Relaxed structures: F-43m ZnS(110) on P-3m1 CaMg2As2(0001)

4 cells of ZnS(110) on 5 of CaMg2As2(0001), with [1-10] along [1-100]; the film is strained by +0.9% and −1.1% in the plane and −0.1% along its normal. The learned potential PET-MAD placed the film on the substrate, for up to three pairs of terminations. DFT then relaxed up to 6 Å on each side of the interface, with the rest of the substrate held and the rest of the film rigid, and the same atoms of each slab alone.

The interface (30 As, 15 Ca, 30 Mg, 40 S and 40 Zn atoms), relaxed in r2SCAN+rVV10:
155
Lattice="0 7.5092 0 -10.8386 -3.7546 0 0 0 51.84" pbc="T T F"
Mg -8.674 -2.499 6.682
Mg -6.506 1.256 6.682
Mg -2.171 1.256 6.682
Mg -4.338 5.011 6.682
Mg -0.003 5.011 6.682
As -6.505 -1.248 7.301
As -8.673 2.506 7.301
As -4.337 2.506 7.301
As -0.002 2.506 7.301
As -2.17 6.261 7.301
Ca -10.835 -3.75 9.136
Ca -8.667 0.004 9.136
Ca -4.332 0.004 9.136
Ca -6.5 3.759 9.136
Ca -2.164 3.759 9.136
As -8.671 -2.504 10.883
As -6.503 1.251 10.883
As -2.167 1.251 10.883
As -4.335 5.006 10.883
As 0 5.006 10.883
Mg -6.503 -1.252 11.701
Mg -8.671 2.503 11.701
Mg -4.335 2.503 11.701
Mg 0 2.503 11.701
Mg -2.168 6.258 11.701
Mg -8.671 -2.503 13.604
Mg -6.503 1.251 13.604
Mg -2.168 1.252 13.604
Mg -4.335 5.006 13.604
Mg 0 5.006 13.604
As -6.503 -1.252 14.422
As -8.671 2.503 14.422
As -4.335 2.503 14.422
As 0 2.503 14.422
As -2.168 6.258 14.422
Ca -8.671 0 16.202
Ca -4.335 0 16.202
Ca 0 0 16.202
Ca -6.503 3.755 16.202
Ca -2.168 3.755 16.202
As -8.671 -2.503 17.982
As -6.503 1.251 17.982
As -2.168 1.252 17.982
As -4.335 5.006 17.982
As 0 5.006 17.982
Mg -6.503 -1.252 18.801
Mg -8.671 2.503 18.801
Mg -4.335 2.503 18.801
Mg 0 2.503 18.801
Mg -2.168 6.258 18.801
Mg -8.671 -2.503 20.703
Mg -6.503 1.251 20.703
Mg -2.168 1.252 20.703
Mg -4.335 5.006 20.703
Mg 0 5.006 20.703
As -6.496 -1.278 21.528
As -8.672 2.518 21.493
As -4.323 2.518 21.509
As -0.012 2.488 21.526
As -2.173 6.26 21.537
Ca -8.7 -0.033 23.239
Ca -6.499 3.734 23.23
Ca -10.812 -3.746 23.274
Ca -4.312 0.03 23.27
Ca -2.193 3.769 23.349
As -6.539 1.215 24.68
As -10.73 1.255 24.856
As -2.407 1.317 25.161
As -8.759 -2.474 25.325
As -4.178 4.983 25.493
Mg -8.581 2.434 25.702
Mg -6.405 -1.109 25.826
Mg -1.87 6.347 25.751
Mg -4.763 2.479 25.997
Mg -0.185 2.66 25.961
Zn -8.314 -2.687 27.796
Zn -2.539 1.121 27.771
Zn -3.066 4.796 27.828
S -6.825 2.931 27.922
S -1.402 3.086 28.076
S -1.558 6.609 28.137
S -6.874 -0.878 28.18
Zn -7.893 1.059 28.546
S -4.117 1.095 29.727
S -9.588 -2.715 29.793
Zn -5.541 2.918 29.91
Zn -0.111 2.918 29.937
S -4.178 4.767 29.881
Zn -0.135 6.702 29.92
Zn -5.404 -0.81 29.956
S -9.609 1.07 29.98
Zn -8.255 -2.691 31.728
Zn -2.857 1.061 31.71
S -6.854 -0.826 31.79
Zn -8.202 1.049 31.839
S -6.879 2.939 31.791
S -1.458 2.915 31.811
Zn -2.805 4.796 31.763
S -1.477 6.696 31.808
S -9.575 -2.701 33.674
Zn -5.52 -0.824 33.675
S -9.575 1.053 33.674
S -4.155 1.053 33.674
Zn -5.52 2.931 33.675
Zn -0.1 2.931 33.675
S -4.155 4.808 33.674
Zn -0.1 6.685 33.675
Zn -8.229 -2.701 35.573
S -6.865 -0.824 35.572
Zn -8.229 1.053 35.573
Zn -2.81 1.053 35.573
S -6.865 2.931 35.572
S -1.446 2.931 35.572
Zn -2.81 4.808 35.573
S -1.446 6.685 35.572
S -9.575 -2.701 37.47
Zn -5.52 -0.824 37.471
S -9.575 1.053 37.47
S -4.155 1.053 37.47
Zn -5.52 2.931 37.471
Zn -0.1 2.931 37.471
S -4.155 4.808 37.47
Zn -0.1 6.685 37.471
Zn -8.229 -2.701 39.368
S -6.865 -0.824 39.368
Zn -8.229 1.053 39.368
Zn -2.81 1.053 39.368
S -6.865 2.931 39.368
S -1.446 2.931 39.368
Zn -2.81 4.808 39.368
S -1.446 6.685 39.368
Zn -5.511 -0.817 41.237
Zn -5.511 2.938 41.237
Zn -0.091 2.938 41.237
Zn -0.091 6.692 41.237
S -9.558 -2.695 41.284
S -9.558 1.06 41.284
S -4.139 1.06 41.284
S -4.139 4.815 41.284
S -6.869 -0.812 43.138
S -6.869 2.942 43.138
S -1.45 2.942 43.138
S -1.45 6.697 43.138
Zn -8.239 -2.69 43.245
Zn -8.239 1.065 43.245
Zn -2.819 1.065 43.245
Zn -2.819 4.82 43.245
Zn -10.563 -0.81 44.607
Zn -5.144 -0.81 44.607
Zn -10.563 2.944 44.607
Zn -5.144 2.944 44.607
S -9.488 -2.689 45.18
S -9.488 1.066 45.18
S -4.068 1.066 45.18
S -4.068 4.821 45.18

The strained slab of F-43m ZnS(110) alone (40 S and 40 Zn atoms), relaxed in r2SCAN+rVV10:
80
Lattice="0 7.5092 0 -10.8386 -3.7546 0 0 0 30.72" pbc="T T F"
S -6.773 -0.819 6.701
S -6.773 2.935 6.7
S -1.354 2.936 6.701
S -1.354 6.69 6.701
Zn -7.846 -2.696 7.273
Zn -7.847 1.059 7.273
Zn -2.426 1.059 7.274
Zn -2.427 4.814 7.274
Zn -5.524 -0.821 8.637
Zn -5.524 2.933 8.637
Zn -0.104 2.933 8.638
Zn -0.104 6.688 8.638
S -9.574 -2.699 8.746
S -9.574 1.055 8.746
S -4.155 1.056 8.746
S -4.155 4.81 8.746
Zn -8.215 -2.703 10.645
S -6.844 -0.826 10.599
Zn -8.215 1.051 10.646
Zn -2.796 1.052 10.645
S -6.844 2.929 10.6
S -1.425 2.929 10.6
Zn -2.796 4.806 10.645
S -1.425 6.683 10.6
S -9.574 -2.71 12.514
Zn -5.519 -0.833 12.515
S -9.574 1.045 12.514
S -4.155 1.045 12.514
Zn -5.519 2.922 12.515
Zn -0.1 2.922 12.515
S -4.155 4.799 12.514
Zn -0.1 6.676 12.515
Zn -8.229 -2.71 14.413
S -6.864 -0.833 14.412
Zn -8.229 1.045 14.413
Zn -2.809 1.045 14.413
S -6.864 2.922 14.412
S -1.445 2.922 14.412
Zn -2.809 4.799 14.413
S -1.445 6.677 14.412
S -9.574 -2.71 16.31
Zn -5.519 -0.833 16.311
S -9.574 1.045 16.31
S -4.155 1.045 16.31
Zn -5.519 2.922 16.311
Zn -0.1 2.922 16.311
S -4.155 4.799 16.31
Zn -0.1 6.676 16.311
Zn -8.229 -2.71 18.208
S -6.864 -0.833 18.208
Zn -8.229 1.045 18.208
Zn -2.809 1.045 18.208
S -6.864 2.922 18.208
S -1.445 2.922 18.208
Zn -2.809 4.799 18.208
S -1.445 6.677 18.208
S -9.557 -2.703 20.124
Zn -5.51 -0.826 20.077
S -9.557 1.051 20.124
S -4.138 1.051 20.124
Zn -5.51 2.929 20.077
Zn -0.091 2.929 20.077
S -4.138 4.806 20.124
Zn -0.091 6.684 20.077
S -6.869 -0.821 21.978
S -6.869 2.934 21.978
S -1.449 2.934 21.978
S -1.449 6.688 21.978
Zn -8.238 -2.698 22.085
Zn -8.238 1.056 22.085
Zn -2.819 1.056 22.085
Zn -2.819 4.811 22.085
Zn -10.562 -0.819 23.447
Zn -5.143 -0.819 23.447
Zn -10.562 2.936 23.447
Zn -5.143 2.936 23.447
S -9.487 -2.697 24.02
S -9.487 1.057 24.02
S -4.068 1.057 24.02
S -4.068 4.812 24.02
